Relaxed surfaces of Y2SbS (Pnma)

Miller indices refer to the conventional cell with roughly a = 7.1 Å, b = 4.2 Å, c = 13.9 Å. A slab's termination, or an adsorbate's site, needn't be the most stable one. Unless it was free, the lattice is the bulk crystal's, which may come from another functional.

A (111) slab with SSb beyond the crystal's formula (16 S, 16 Sb and 30 Y atoms), relaxed in r2SCAN:
62
Lattice="8.272 0 0 2.1412 14.4829 0 0 0 29.2473" pbc="T T F"
Sb 7.24 6.534 7.726
S 3.306 7.116 7.891
Y 4.579 4.791 8.184
S 6.197 2.557 8.607
Sb 2.121 3.041 8.677
Y 1.2 7.791 9.366
Y 5.261 8.081 9.408
Y 8.271 0.929 9.529
Y 4.206 0.953 9.609
Y 7.755 4.466 9.84
Sb 4.225 13.206 9.988
S 8.379 13.725 10.16
Y 9.945 11.646 10.681
S 3.134 9.253 10.817
Sb 7.458 9.736 10.915
Sb 5.123 5.582 11.206
S 1.077 6.067 11.398
Y 2.541 3.774 11.694
Y 4.85 10.924 12.139
S 4.164 1.682 12.171
Sb 8.191 2.262 12.245
Y 2.089 0.037 12.942
Y 7.319 7.159 12.898
Y 3.086 7.309 12.874
Y 8.29 14.406 12.865
Y 5.62 3.593 13.513
Sb 2.213 12.238 13.568
S 6.223 12.764 13.651
Y 7.864 10.652 14.007
S 9.298 8.33 14.368
Sb 5.263 8.875 14.504
Sb 3.009 4.701 14.743
S 7.246 5.246 14.879
Y 8.68 2.925 15.24
S 2.049 0.812 15.596
Sb 6.059 1.338 15.679
Y 2.652 9.984 15.734
Y 0.953 6.418 16.349
Y 6.183 13.539 16.305
Y 5.186 6.268 16.373
Y 2.123 13.653 16.382
Sb 8.353 11.315 17.002
Y 3.422 2.652 17.108
S 4.108 11.894 17.077
Y 5.731 9.803 17.553
S 7.195 7.51 17.85
Sb 3.149 7.995 18.041
Sb 0.814 3.84 18.333
S 5.138 4.323 18.431
Y 6.599 1.931 18.566
S 10.306 14.334 19.088
Sb 4.047 0.371 19.259
Y 8.788 9.111 19.408
Y 4.066 12.624 19.638
Y 8.273 12.647 19.718
Y 3.011 5.495 19.839
Y 7.072 5.786 19.882
Sb 6.151 10.536 20.57
S 2.075 11.019 20.641
Y 3.693 8.785 21.063
S 4.966 6.461 21.357
Sb 9.304 7.043 21.521

A (111) slab with S2Y2 beyond the crystal's formula (16 S, 14 Sb and 30 Y atoms), relaxed in r2SCAN:
60
Lattice="8.272 0 0 2.1412 14.4829 0 0 0 28.8639" pbc="T T F"
S 3.448 7.13 7.647
Y 4.386 4.679 8.153
S 6.164 2.621 8.394
Sb 2.004 3.033 8.517
Y 1.376 7.791 9.299
Y 5.294 7.998 9.35
Y 8.195 0.926 9.369
Y 4.18 0.958 9.444
Y 7.707 4.491 9.74
Sb 4.201 13.234 9.777
S 8.333 13.708 9.975
Y 9.96 11.645 10.48
S 3.196 9.234 10.639
Sb 7.504 9.694 10.649
Sb 5.101 5.538 11.049
S 1.095 6.045 11.246
Y 2.51 3.758 11.552
Y 4.887 10.926 11.912
S 4.152 1.676 12.001
Sb 8.147 2.276 12.065
Y 7.324 7.154 12.703
Y 3.105 7.278 12.71
Y 8.287 14.403 12.685
Y 2.074 0.037 12.75
Y 5.593 3.59 13.354
Sb 2.221 12.238 13.358
S 6.218 12.764 13.454
Y 7.87 10.659 13.812
S 9.3 8.341 14.167
Sb 5.284 8.883 14.281
Sb 2.988 4.693 14.583
S 7.244 5.236 14.697
Y 8.674 2.917 15.052
S 2.054 0.813 15.409
Sb 6.051 1.338 15.506
Y 2.679 9.987 15.51
Y 6.198 13.54 16.114
Y 5.167 6.298 16.154
Y 9.22 6.422 16.161
Y 2.126 13.657 16.179
Sb 8.397 11.301 16.798
S 4.12 11.9 16.863
Y 3.385 2.65 16.952
Y 5.762 9.818 17.312
S 7.176 7.532 17.618
Sb 3.171 8.038 17.815
Sb 0.768 3.882 18.215
S 5.076 4.342 18.225
Y 6.584 1.931 18.384
S 10.352 14.351 18.888
Sb 4.071 0.343 19.087
Y 8.837 9.085 19.124
Y 4.092 12.618 19.42
Y 2.978 5.579 19.514
Y 8.348 12.65 19.495
Y 6.896 5.785 19.565
Sb 6.268 10.543 20.347
S 2.108 10.955 20.47
Y 3.886 8.898 20.71
S 4.824 6.446 21.217

A (111) slab (12 S, 12 Sb and 24 Y atoms), relaxed in r2SCAN:
48
Lattice="8.272 0 0 2.1412 14.4829 0 0 0 28.1766" pbc="T T F"
Y 1.519 5.402 8.099
Sb 7.26 6.563 8.882
S 3.248 7.028 9.075
Y 4.727 4.697 9.527
S 6.246 2.507 9.838
Sb 2.099 3.066 9.839
Y 1.186 7.876 10.749
Y 5.241 8.029 10.742
Y 8.243 0.889 10.781
Y 4.223 0.938 10.85
Sb 4.228 13.209 11.143
Y 7.74 4.453 11.19
S 8.356 13.699 11.387
Y 9.943 11.624 11.857
S 3.152 9.273 12.001
Sb 7.434 9.737 12.116
Sb 5.135 5.54 12.487
S 1.093 6.06 12.669
Y 2.536 3.781 12.944
Y 4.856 10.916 13.295
S 4.186 1.709 13.389
Sb 8.176 2.266 13.457
Y 2.101 0.048 14.093
Y 7.312 7.165 14.106
Y 3.101 7.318 14.071
Y 8.312 14.435 14.084
Sb 2.237 12.217 14.72
S 6.227 12.774 14.787
Y 5.557 3.567 14.881
Y 7.877 10.702 15.233
S 9.32 8.423 15.508
Sb 5.278 8.943 15.689
Sb 2.98 4.746 16.061
S 7.261 5.21 16.176
Y 0.47 2.859 16.32
S 2.057 0.784 16.79
Sb 6.185 1.274 17.034
Y 2.674 10.029 16.986
Y 6.19 13.545 17.326
Y 5.172 6.454 17.435
Y 9.227 6.607 17.427
Y 2.171 13.594 17.395
Sb 8.314 11.417 18.337
S 4.167 11.976 18.339
Y 5.686 9.786 18.65
S 7.165 7.455 19.102
Sb 3.153 7.92 19.294
Y 8.894 9.081 20.077

A (111) slab with S4Y4 beyond the crystal's formula (14 S, 10 Sb and 24 Y atoms), relaxed in r2SCAN:
48
Lattice="8.272 0 0 2.1412 14.4829 0 0 0 26.2916" pbc="T T F"
S 7.285 9.177 8.028
S 3.362 7.121 8.152
Y 4.359 4.708 8.61
S 6.203 2.648 8.81
Sb 2.021 2.985 8.886
Y 6.943 11.509 9.267
Y 9.379 8.115 9.489
Y 5.362 8.103 9.648
Y 8.259 0.896 9.788
Y 4.25 1.014 9.867
Y 7.742 4.483 10.146
Sb 4.371 13.121 10.141
S 8.365 13.627 10.252
S 3.208 9.256 11.013
Y 1.789 11.616 10.955
Sb 5.168 5.617 11.486
S 1.093 6.17 11.515
Sb 7.546 9.707 11.541
Y 2.525 3.809 11.883
S 4.167 1.694 12.424
Sb 8.159 2.267 12.446
Y 4.834 10.898 12.48
Y 3.027 7.383 13.048
Y 8.34 14.407 13.079
Y 2.073 0.076 13.213
Y 7.387 7.1 13.244
Y 5.579 3.585 13.811
Sb 2.254 12.216 13.846
S 6.246 12.789 13.867
Y 7.888 10.674 14.408
Sb 2.867 4.776 14.751
S 9.32 8.313 14.777
Sb 5.245 8.866 14.805
Y 8.624 2.867 15.336
S 7.205 5.227 15.278
S 2.048 0.856 16.039
Y 2.671 10 16.145
Sb 6.042 1.362 16.151
Y 6.163 13.469 16.425
Y 2.154 13.587 16.504
Y 5.051 6.38 16.644
Y 1.034 6.368 16.802
Y 3.47 2.974 17.025
Sb 8.393 11.498 17.406
S 4.21 11.835 17.482
Y 6.054 9.774 17.681
S 7.051 7.362 18.14
S 3.128 5.306 18.264

A (111) slab with S8Y6 beyond the crystal's formula (30 S, 22 Sb and 50 Y atoms), relaxed in r2SCAN:
102
Lattice="14.6403 0 0 -2.4196 16.366 0 0 0 27.7322" pbc="T T F"
S 12.04 2.795 8.079
S 7.367 14.62 8.331
Y 10.611 0.737 8.728
S 7.664 4.271 8.701
Sb 3.867 12.108 8.693
S 5.134 7.738 8.806
S 3.837 16.286 8.914
Y 1.804 14.532 9.188
Y 2.849 6.513 9.322
S 1.037 4.475 9.443
Sb 2.044 0.394 9.515
Y 10.217 4.335 9.528
S -0.158 12.552 9.565
Sb 0.847 8.57 9.734
Y 9.008 13.423 9.947
Y 14.056 2.302 10
Y 5.298 14.385 10.113
Y 7.152 2.057 10.258
Y 5.44 10.014 10.263
Y 6.473 6.026 10.355
Y 13.101 10.259 10.549
Y -1.949 14.297 10.51
Y -0.824 6.133 10.67
Y 3.026 3.121 10.81
Sb 11.189 7.734 10.854
Y 1.935 11.353 10.866
S 11.119 12.071 10.997
Sb 10.024 16.071 10.97
S 12.287 3.942 11.335
Y 9.33 10.097 11.595
S 7.182 8.341 11.758
S 8.423 0.167 11.86
Sb 7.062 12.361 11.949
Y 10.479 2.008 11.963
S 5.068 1.834 12.198
Sb 8.379 4.212 12.223
Sb 3.917 5.852 12.153
Sb 2.694 14.09 12.193
S 3.783 9.984 12.384
Y 2.947 0.03 12.525
Y 1.703 8.212 12.727
Sb 0.924 2.426 12.913
S -1.324 14.476 13.078
S -0.146 6.309 13.238
Y 9.09 6.989 13.205
Sb -0.201 10.579 13.237
Y 7.832 15.201 13.313
Y 6.492 0.072 13.819
Y 5.278 8.153 13.825
Y 11.87 12.22 13.782
Y 11.368 16.287 13.824
Y 5.729 3.899 13.914
Y 13.073 4.05 13.908
Y 4.523 12.184 13.907
Y 12.572 8.117 13.951
Y 1.969 5.136 14.42
Sb 10.002 9.759 14.495
Y 0.712 13.348 14.527
S 9.947 14.028 14.495
S 11.125 5.861 14.654
Sb 11.296 1.545 14.82
Y 8.098 12.125 15.005
Y 9.274 3.942 15.207
S 6.018 10.353 15.348
S 7.153 2.137 15.534
Sb 7.107 6.247 15.54
Sb 1.423 16.125 15.509
Sb 5.884 14.485 15.579
Y 1.742 1.964 15.769
Sb 2.74 7.977 15.783
S 3.798 3.804 15.873
S 2.619 11.996 15.975
Y 0.472 10.24 16.138
S 14.574 0.029 16.397
S 13.322 8.266 16.735
Sb -0.223 4.266 16.762
Y 9.194 0.85 16.922
Y 7.866 8.984 16.866
Sb -1.388 12.603 16.879
Y 10.625 14.204 17.062
Y 11.751 6.041 17.222
Y 11.341 10.079 17.183
Y 3.328 14.311 17.377
Y 5.069 1.914 17.475
Y 4.362 10.323 17.47
Y 4.504 5.952 17.619
Y 12.805 1.669 17.732
Y 0.793 6.914 17.785
Sb 8.954 11.767 17.998
Sb 10.176 3.577 18.217
S 9.959 7.785 18.167
Y -0.416 16.002 18.204
S 8.764 15.862 18.289
Y 6.952 13.824 18.411
Y 7.998 5.806 18.544
S 5.964 4.051 18.818
S 4.667 12.6 18.926
Y 1.609 3.234 19.004
Sb 5.934 8.229 19.04
S 2.138 16.066 19.031
S 2.434 5.717 19.401
S 0.181 1.176 19.653

A (111) slab with S10Y8 beyond the crystal's formula (30 S, 20 Sb and 48 Y atoms), relaxed in r2SCAN:
98
Lattice="14.6403 0 0 -2.4196 16.366 0 0 0 27.7322" pbc="T T F"
S 6.464 12.496 8.734
S 7.641 4.265 8.774
S 11.366 2.528 8.94
S 5.117 7.87 8.872
S 3.85 16.074 8.891
Y 2.874 6.534 9.311
Y 1.581 14.8 9.359
S 0.979 4.465 9.483
S -0.094 12.608 9.52
Sb 1.872 0.468 9.642
Sb 0.874 8.63 9.629
Y 10.153 4.728 9.721
Y 8.747 13.119 9.955
Y 13.868 2.302 10.135
Y 6.942 2.023 10.245
Y 5.773 10.267 10.197
Y 6.417 6.05 10.357
Y 5.124 14.218 10.365
Y 13.116 10.287 10.516
Y -2.026 14.246 10.565
Y -0.78 6.198 10.68
Sb 11.198 7.746 10.807
Y 2.954 3.142 10.892
Y 1.963 11.392 10.871
Sb 9.962 15.817 10.889
S 11.064 12.031 10.954
S 12.314 4.117 11.495
Y 10.603 1.911 11.571
S 7.215 8.329 11.729
Y 9.336 10.064 11.654
S 8.397 0.186 11.75
S 4.998 1.836 12.221
Sb 8.378 4.108 12.178
Sb 3.912 5.854 12.17
S 3.864 10.002 12.237
Sb 7.063 12.312 12.248
Sb 2.649 14.094 12.235
Y 2.88 0.06 12.636
Y 1.764 8.264 12.616
Sb 0.931 2.427 13.115
S -1.349 14.439 13.115
S -0.104 6.373 13.233
Y 9.096 6.937 13.166
Sb -0.164 10.634 13.172
Y 7.808 15.179 13.229
Y 11.316 16.254 13.702
Y 6.489 0.076 13.788
Y 5.332 8.243 13.77
Y 11.849 12.162 13.784
Y 5.732 3.895 13.944
Y 12.593 8.175 13.948
Y 13.125 4.084 14.03
Y 4.469 12.094 13.962
Y 1.993 5.158 14.503
S 9.905 13.965 14.499
Sb 11.29 1.544 14.617
S 11.15 5.898 14.618
Sb 9.965 9.703 14.56
Y 0.705 13.4 14.566
Y 9.341 3.911 15.096
Y 8.037 12.073 15.116
S 7.223 2.136 15.511
Sb 7.152 6.243 15.497
Sb 2.738 8.025 15.485
S 5.937 10.336 15.495
Sb 5.89 14.483 15.562
Sb 1.423 16.229 15.554
S 3.823 3.785 15.982
S 2.586 12.008 16.003
Y 0.466 10.274 16.078
Y 1.618 2.06 16.161
S 12.128 16.22 16.237
Y 9.266 0.83 16.841
Sb -0.161 4.52 16.843
S 13.377 8.306 16.778
Y 7.838 8.945 16.861
Sb -1.397 12.591 16.926
Y 10.581 14.14 17.053
Y 11.828 6.091 17.167
Y 11.326 10.05 17.216
Y 4.677 6.119 17.368
Y 3.384 14.287 17.375
Y 5.279 1.949 17.487
Y 4.028 10.07 17.535
Y 12.993 1.669 17.597
Y 1.054 7.218 17.777
Y -0.352 15.609 18.011
Sb 10.349 3.503 18.09
Sb 8.927 11.708 18.103
S 9.896 7.729 18.212
S 8.823 15.872 18.249
Y 8.22 5.537 18.373
Y 6.927 13.804 18.421
S 0.854 1.443 18.792
S 5.951 4.264 18.841
S 4.685 12.467 18.86
S 3.337 7.841 18.998
S 2.16 16.073 18.958
